Relaxed surfaces of GeSb3Te6 (P21/m)

Miller indices refer to the conventional cell with roughly a = 12.8 Å, b = 4.2 Å, c = 13.6 Å, beta = 110.5°. A slab's termination, or an adsorbate's site, needn't be the most stable one. Unless it was free, the lattice is the bulk crystal's, which may come from another functional.

A (10-2) slab (4 Ge, 12 Sb and 24 Te atoms), relaxed in r2SCAN+rVV10:
40
Lattice="4.112 0 0 0 24.4457 0 0 0 25.0616" pbc="T T F"
Te 1.028 9.565 7.237
Te 3.084 23.165 7.286
Te 3.084 6.019 7.522
Te 1.028 2.484 7.591
Te 3.084 19.14 7.684
Ge 1.028 21.331 7.919
Sb 1.028 16.617 8.063
Te 3.084 14.49 8.209
Sb 3.084 10.801 8.889
Sb 1.028 7.279 9.285
Sb 1.028 0.214 9.351
Sb 3.084 3.736 9.407
Sb 3.084 19.306 10.599
Te 1.028 21.515 10.607
Te 1.028 16.991 10.828
Te 3.084 8.886 10.945
Te 1.028 12.431 10.943
Ge 3.084 14.296 10.952
Te 3.084 1.151 11.197
Te 1.028 5.018 11.271
Te 3.084 19.427 13.79
Te 1.028 23.295 13.865
Ge 1.028 10.149 14.11
Te 3.084 12.015 14.118
Te 1.028 15.56 14.116
Te 3.084 7.455 14.234
Te 3.084 2.93 14.455
Sb 1.028 5.14 14.462
Sb 1.028 20.709 15.654
Sb 3.084 24.232 15.711
Sb 3.084 17.166 15.776
Sb 1.028 13.645 16.172
Te 1.028 9.955 16.853
Sb 3.084 7.828 16.999
Ge 3.084 3.114 17.143
Te 1.028 5.306 17.378
Te 1.028 18.426 17.54
Te 3.084 21.962 17.47
Te 1.028 1.281 17.776
Te 3.084 14.881 17.825

A (10-2) slab with Ge2Te2 beyond the crystal's formula (10 Ge, 24 Sb and 50 Te atoms), relaxed in r2SCAN+rVV10:
84
Lattice="4.112 0 0 0 48.8913 0 0 0 30.6378" pbc="T T F"
Te 1.028 2.518 6.981
Ge 3.084 3.032 8.585
Te 1.028 36.214 9.92
Te 1.028 11.984 10.139
Te 3.084 25.432 10.081
Te 3.084 32.679 10.231
Te 1.028 29.165 10.345
Te 3.084 45.662 10.267
Te 3.084 1.091 10.442
Te 3.084 8.402 10.437
Ge 1.028 47.926 10.362
Te 3.084 21.409 10.53
Te 1.028 4.845 10.607
Sb 1.028 43.172 10.643
Ge 1.028 23.6 10.73
Te 3.084 41.04 10.808
Sb 1.028 18.913 10.925
Te 3.084 16.787 11.098
Sb 3.084 37.464 11.575
Sb 3.084 13.194 11.813
Sb 1.028 33.956 11.982
Sb 1.028 26.917 12.13
Sb 1.028 9.695 12.177
Sb 3.084 30.426 12.152
Sb 3.084 6.199 12.414
Sb 1.028 2.627 12.467
Sb 3.084 45.863 13.126
Te 1.028 48.055 13.068
Sb 3.084 21.613 13.447
Te 1.028 23.821 13.418
Te 1.028 43.547 13.407
Ge 3.084 40.924 13.548
Te 3.084 35.544 13.638
Te 1.028 39.048 13.613
Te 1.028 19.305 13.69
Ge 3.084 16.643 13.848
Te 3.084 11.25 13.858
Te 1.028 14.772 13.871
Te 3.084 27.87 13.97
Te 1.028 31.717 14.006
Te 3.084 3.682 14.238
Te 1.028 7.498 14.232
Te 1.028 0.911 16.4
Te 3.084 45.987 16.406
Te 3.084 21.768 16.632
Te 1.028 25.615 16.668
Ge 1.028 36.842 16.79
Te 3.084 38.712 16.767
Te 1.028 42.235 16.78
Te 3.084 34.18 16.948
Te 3.084 14.437 17.024
Te 1.028 17.941 17
Ge 1.028 12.561 17.09
Te 3.084 9.937 17.231
Te 3.084 29.664 17.22
Sb 1.028 31.872 17.191
Sb 1.028 7.622 17.512
Te 3.084 5.43 17.569
Sb 3.084 1.967 18.171
Sb 1.028 47.286 18.224
Sb 1.028 23.059 18.485
Sb 3.084 26.568 18.508
Sb 3.084 43.79 18.46
Sb 3.084 19.529 18.656
Sb 1.028 40.291 18.825
Sb 1.028 16.021 19.063
Te 1.028 36.698 19.539
Sb 3.084 34.571 19.713
Te 1.028 12.445 19.83
Ge 3.084 29.885 19.908
Sb 3.084 10.313 19.995
Te 3.084 48.64 20.031
Te 1.028 32.076 20.107
Te 1.028 3.502 20.196
Te 1.028 45.083 20.201
Ge 3.084 5.559 20.276
Te 3.084 24.32 20.293
Te 1.028 7.823 20.371
Te 1.028 20.806 20.407
Te 3.084 41.501 20.499
Te 1.028 28.053 20.557
Te 3.084 17.271 20.718
Ge 1.028 1.562 22.052
Te 3.084 2.076 23.656

A (10-2) slab with Ge2Sb2Te4 beyond the crystal's formula (10 Ge, 26 Sb and 52 Te atoms), relaxed in r2SCAN+rVV10:
88
Lattice="4.112 0 0 0 48.8913 0 0 0 36.3685" pbc="T T F"
Sb 1.028 2.745 8.012
Te 3.084 1.293 9.348
Te 1.028 4.912 9.716
Ge 3.084 3.619 11.38
Te 1.028 11.961 12.814
Te 3.084 25.512 12.93
Te 1.028 36.326 12.975
Te 3.084 1.117 13.136
Te 3.084 8.344 13.164
Te 3.084 32.776 13.217
Te 3.084 45.682 13.245
Te 3.084 21.45 13.287
Te 1.028 29.252 13.275
Ge 1.028 48.015 13.334
Te 1.028 4.797 13.368
Ge 1.028 23.674 13.52
Sb 1.028 18.964 13.632
Sb 1.028 43.224 13.688
Te 3.084 16.821 13.766
Te 3.084 41.082 13.884
Sb 3.084 13.202 14.501
Sb 3.084 37.546 14.655
Sb 1.028 9.729 14.834
Sb 1.028 26.975 15.022
Sb 1.028 34.025 14.988
Sb 3.084 30.49 15.102
Sb 1.028 2.549 15.215
Sb 3.084 6.219 15.25
Te 1.028 48.157 16.042
Sb 3.084 45.956 16.074
Sb 3.084 21.619 16.197
Te 1.028 23.823 16.214
Te 1.028 19.298 16.403
Te 1.028 43.641 16.446
Te 3.084 11.271 16.543
Te 1.028 14.777 16.531
Ge 3.084 16.656 16.506
Ge 3.084 40.982 16.621
Te 3.084 35.578 16.676
Te 1.028 39.1 16.707
Te 3.084 27.904 16.873
Te 3.084 3.595 17.001
Te 1.028 7.506 16.952
Te 1.028 31.75 16.973
Te 1.028 0.999 19.367
Te 3.084 21.735 19.396
Te 3.084 45.979 19.417
Te 1.028 25.581 19.495
Ge 1.028 12.503 19.747
Te 3.084 14.385 19.661
Te 1.028 17.907 19.693
Te 3.084 38.708 19.838
Te 1.028 42.214 19.825
Te 3.084 9.844 19.922
Ge 1.028 36.828 19.862
Te 3.084 34.187 19.966
Te 3.084 29.662 20.155
Sb 1.028 31.866 20.171
Te 3.084 5.328 20.326
Sb 1.028 7.529 20.294
Sb 1.028 47.266 21.119
Sb 3.084 2.044 21.153
Sb 1.028 22.995 21.267
Sb 3.084 26.51 21.346
Sb 3.084 19.46 21.38
Sb 3.084 43.756 21.535
Sb 1.028 15.939 21.714
Sb 1.028 40.283 21.867
Te 1.028 12.402 22.485
Te 1.028 36.663 22.603
Sb 3.084 10.261 22.681
Sb 3.084 34.521 22.737
Ge 3.084 29.811 22.848
Ge 3.084 5.47 23.035
Te 3.084 48.688 23
Te 1.028 7.803 23.123
Te 3.084 24.233 23.093
Te 1.028 32.034 23.082
Te 1.028 3.477 23.233
Te 1.028 20.709 23.151
Te 1.028 45.141 23.205
Te 3.084 17.159 23.394
Te 1.028 27.973 23.438
Te 3.084 41.523 23.555
Ge 1.028 0.975 24.989
Te 3.084 48.573 26.652
Te 1.028 3.301 27.02
Sb 3.084 1.848 28.357

A (10-2) slab with GeSb3Te4 beyond the crystal's formula (8 Ge, 24 Sb and 46 Te atoms), relaxed in r2SCAN+rVV10:
78
Lattice="8.2241 0 0 0 24.4457 0 0 0 25.0616" pbc="T T F"
Te 7.181 23.382 7.14
Te 3.103 23.367 7.153
Te 5.138 9.709 7.303
Te 1.025 9.759 7.309
Te 3.067 6.143 7.548
Te 7.207 6.136 7.548
Te 5.146 2.631 7.637
Te 3.06 19.145 7.603
Te 7.203 19.111 7.551
Ge 1.013 21.589 7.621
Ge 5.161 21.557 7.62
Sb 1.015 16.723 7.988
Sb 5.137 16.678 7.996
Te 3.103 14.548 8.196
Te 7.165 14.553 8.2
Sb 7.203 10.95 9.01
Sb 3.074 10.955 9.011
Sb 5.134 7.463 9.215
Sb 1.028 7.452 9.345
Sb 1.041 0.23 9.446
Sb 5.137 0.336 9.364
Sb 3.035 3.877 9.409
Sb 7.224 3.876 9.402
Te 5.167 21.58 10.349
Te 1.006 21.872 10.343
Sb 7.195 19.373 10.389
Sb 3.094 19.493 10.364
Te 1.019 17.037 10.751
Te 5.143 17.225 10.779
Ge 3.072 14.417 10.923
Ge 7.203 14.435 10.934
Te 3.086 8.958 11.004
Te 7.187 8.96 11.009
Te 5.134 12.538 11.001
Te 1.027 12.552 11.004
Te 5.129 4.872 11.1
Te 7.21 1.147 11.249
Te 3.076 1.156 11.253
Te 1.038 5.231 11.367
Te 7.186 19.215 13.694
Te 1.015 23.299 13.813
Te 5.148 23.29 13.809
Te 3.095 19.574 13.961
Ge 1.021 10.011 14.127
Ge 5.152 10.028 14.138
Te 3.09 11.908 14.06
Te 7.197 11.894 14.057
Te 1.037 15.486 14.053
Te 5.138 15.488 14.057
Te 3.081 7.221 14.282
Te 7.205 7.409 14.31
Te 7.218 2.573 14.719
Te 3.057 2.866 14.712
Sb 5.13 4.952 14.698
Sb 1.029 5.073 14.673
Sb 7.184 24.215 15.616
Sb 7.196 16.994 15.716
Sb 1 20.569 15.659
Sb 5.189 20.569 15.653
Sb 3.087 24.109 15.698
Sb 3.09 16.982 15.847
Sb 1.021 13.496 16.052
Sb 5.15 13.491 16.051
Te 1.059 9.893 16.862
Te 5.121 9.897 16.866
Sb 7.209 7.723 17.073
Sb 3.087 7.768 17.066
Ge 3.063 2.889 17.442
Ge 7.211 2.857 17.441
Te 3.078 21.815 17.425
Te 1.022 5.334 17.51
Te 5.165 5.301 17.459
Te 1.017 18.309 17.513
Te 5.157 18.302 17.514
Te 3.086 14.737 17.758
Te 7.199 14.687 17.753
Te 1.043 1.063 17.922
Te 5.121 1.079 17.909

A (10-2) slab with Ge2Te4 beyond the crystal's formula (10 Ge, 24 Sb and 52 Te atoms), relaxed in r2SCAN+rVV10:
86
Lattice="8.2241 0 0 0 24.4457 0 0 0 30.6378" pbc="T T F"
Te 7.743 23.021 7.1
Ge 6.898 1.104 7.511
Te 5.095 23.514 7.563
Te 1.013 11.872 10.012
Te 5.127 11.86 10.025
Te 3.096 1.061 10.053
Te 7.176 1.053 10.258
Te 3.068 8.309 10.298
Te 7.166 8.302 10.286
Te 1.006 4.789 10.449
Te 5.086 4.752 10.416
Te 3.135 21.376 10.414
Ge 5.058 23.536 10.447
Te 7.177 21.365 10.456
Ge 1.065 23.578 10.519
Sb 1.026 18.732 10.818
Sb 5.155 18.922 10.809
Te 3.11 16.701 10.982
Te 7.178 16.705 10.982
Sb 3.062 13.085 11.687
Sb 7.185 13.084 11.691
Sb 0.999 9.561 12.044
Sb 5.121 9.575 12.062
Sb 5.028 2.507 12.186
Sb 7.152 6.049 12.214
Sb 3.053 6.087 12.24
Sb 1.04 2.573 12.278
Te 1.036 23.751 13.243
Sb 3.083 21.567 13.316
Sb 7.185 21.58 13.306
Te 5.128 23.739 13.277
Te 1.028 19.218 13.558
Te 5.135 19.24 13.575
Te 3.061 11.135 13.725
Te 7.18 11.14 13.732
Te 1.025 14.676 13.742
Te 5.136 14.685 13.728
Ge 3.079 16.56 13.724
Ge 7.195 16.552 13.734
Te 7.138 3.483 14.009
Te 0.982 7.333 14.047
Te 3.071 3.547 14.078
Te 5.118 7.353 14.092
Te 3.106 21.686 16.545
Te 5.153 1.047 16.56
Te 1.086 1.111 16.629
Te 7.242 21.706 16.591
Ge 1.029 12.487 16.904
Ge 5.146 12.479 16.913
Te 3.088 14.355 16.91
Te 7.199 14.363 16.895
Te 1.044 17.899 16.905
Te 5.163 17.904 16.913
Te 3.09 9.8 17.063
Te 7.197 9.821 17.08
Sb 1.039 7.459 17.332
Sb 5.141 7.472 17.321
Te 3.096 5.3 17.361
Te 7.188 5.288 17.395
Sb 7.184 2.02 18.36
Sb 1.072 22.991 18.424
Sb 5.171 22.953 18.398
Sb 3.196 2.087 18.452
Sb 3.103 19.465 18.576
Sb 7.226 19.478 18.594
Sb 1.039 15.955 18.946
Sb 5.162 15.955 18.951
Te 1.046 12.334 19.656
Te 5.114 12.338 19.656
Sb 3.069 10.117 19.829
Sb 7.198 10.308 19.819
Ge 7.159 5.461 20.119
Ge 3.166 5.504 20.191
Te 1.047 7.674 20.182
Te 5.089 7.663 20.224
Te 3.138 24.287 20.221
Te 7.219 24.25 20.189
Te 5.156 20.731 20.34
Te 1.048 3.54 20.38
Te 1.058 20.737 20.352
Te 5.128 3.532 20.585
Te 3.097 17.179 20.613
Te 7.211 17.167 20.626
Ge 1.326 3.489 23.126
Te 3.129 5.526 23.075
Te 0.481 6.018 23.538

A (10-2) slab with Ge2Te2 beyond the crystal's formula (6 Ge, 12 Sb and 26 Te atoms), relaxed in r2SCAN+rVV10:
44
Lattice="4.112 0 0 0 24.4457 0 0 0 30.6378" pbc="T T F"
Te 1.028 2.488 6.935
Ge 3.084 2.999 8.541
Te 1.028 11.884 10.037
Te 3.084 21.195 10.329
Te 3.084 1.056 10.403
Te 3.084 8.317 10.356
Ge 1.028 23.45 10.394
Te 1.028 4.797 10.557
Sb 1.028 18.73 10.721
Te 3.084 16.597 10.912
Sb 3.084 13.109 11.713
Sb 1.028 9.623 12.087
Sb 1.028 2.582 12.426
Sb 3.084 6.142 12.363
Te 1.028 23.63 13.101
Sb 3.084 21.437 13.191
Te 1.028 19.129 13.483
Ge 3.084 16.529 13.656
Te 3.084 11.162 13.764
Te 1.028 14.649 13.755
Te 3.084 3.637 14.198
Te 1.028 7.446 14.175
Te 1.028 0.957 16.44
Te 3.084 21.594 16.463
Te 3.084 14.391 16.883
Te 1.028 17.878 16.874
Ge 1.028 12.511 16.981
Te 3.084 9.91 17.154
Sb 1.028 7.602 17.447
Te 3.084 5.41 17.537
Sb 3.084 2.012 18.212
Sb 1.028 22.898 18.274
Sb 3.084 19.416 18.551
Sb 1.028 15.93 18.925
Te 1.028 12.442 19.726
Sb 3.084 10.309 19.917
Te 3.084 24.242 20.081
Te 1.028 3.537 20.235
Ge 3.084 5.59 20.244
Te 1.028 7.845 20.309
Te 1.028 20.722 20.281
Te 3.084 17.155 20.601
Ge 1.028 1.595 22.096
Te 3.084 2.106 23.703
